Trigonal SrPtSO6 from first principles

This crystal was modelled from BaPtTeO6 (P312; itself a constructed crystal) by replacing Te by W, then replacing Ba by Sr, then replacing W by S.

The geometry is from r2SCAN (our DFT code, 500 eV cutoff) under symmetry constraints. Single-point runs followed with the hybrid HSE06 (our DFT code). Values from PBEsol (our DFT code) and the machine-learned potential MACE-MPA-0 follow a separate relaxation.

Computing times, on virtual CPUs of a shared AMD EPYC server
Method | k-points | One run
r2SCAN (our DFT code) | 6×6×5 | 38 s on 1 CPU
PBEsol (our DFT code) | 6×6×5 | 21 s on 1 CPU
r2SCAN+D3(BJ)-ATM (our DFT code) | 6×6×5 | 20 s on 1 CPU
HSE06 (our DFT code) | 3×3×3 | 34 s on 1 CPU
PBE0 (our DFT code) | 3×3×3 | 35 s on 1 CPU
HSE06+BSE (VASP) | 7×7×6 | not given
MACE-MPA-0 | n/a | under 1 s on 1 CPU
One run is the wall time to compute the 9-atom cell from scratch, at fixed geometry with those k-points, plus any analysis of its bands, orbitals and charges, which differs between methods. The time of a method with +BSE in its name includes its semilocal bands and screening, but not the run whose gap it borrows.

Spin-orbit coupling is left out of the properties listed below, though the crystal holds Pt. The formation energy's elemental references include the S8 molecule.

{"space_group": "P312 (No. 149)", "abc_angstrom": [4.93, 4.93, 5.309], "angles": [90, 90, 120], "sites": [["O", "6l", 0.6536, 0.0491, 0.3166], ["S", "1f", 0.6667, 0.3333, 0.5], ["Sr", "1a", 0, 0, 0], ["Pt", "1d", 0.3333, 0.6667, 0.5]]}

Sr has 6 O at 2.49 Å; Pt has 6 O at 2.00 Å; S has 6 O at 1.68 Å.

Property | Method and value
Band gap (eV) | r2SCAN gives 2.69, HSE06 gives 4.02, PBEsol gives 2.32
Formation energy (eV/atom) | r2SCAN gives −1.444, PBEsol gives −1.437
Volume per atom (Å³) | r2SCAN gives 12.42, PBEsol gives 12.31, MACE-MPA-0 gives 13.01
Mean static permittivity | r2SCAN gives 9.6, PBEsol gives 10.0
Bulk modulus (GPa) | PBEsol gives 125, MACE-MPA-0 gives 113
Harmonic-mean hole mass (m_e) | r2SCAN gives 3.45, PBEsol gives 4.13
Long-wavelength refractive index | r2SCAN gives 2.07, PBEsol gives 2.16

In r2SCAN the valence edge is mainly O p and Pt d; the conduction edge is mainly Pt d and O p. Excitons were added by the Bethe-Salpeter equation (HSE06+BSE, in VASP), on r2SCAN bands moved rigidly to the gap of HSE06. In tests, such excitons' binding energies lay 10 to 90% above those of published calculations. The ions are held still. In a polar crystal their screening weakens the real binding, at times severalfold if it is well under 1 eV. HSE06's gap is often 1 to 3 eV too narrow in a wide-gap crystal, and about 1 eV in a thin film, which puts the excitons too low by as much, and an index up to 15% too high. In HSE06+BSE, the lowest direct exciton's binding energy is 1.61 eV and the lowest bright exciton's energy is 2.97 eV. The binding energy counts from the smallest direct gap, and that exciton is dark or weak.

At 0 K, r2SCAN finds no imaginary vibration at the zone centre.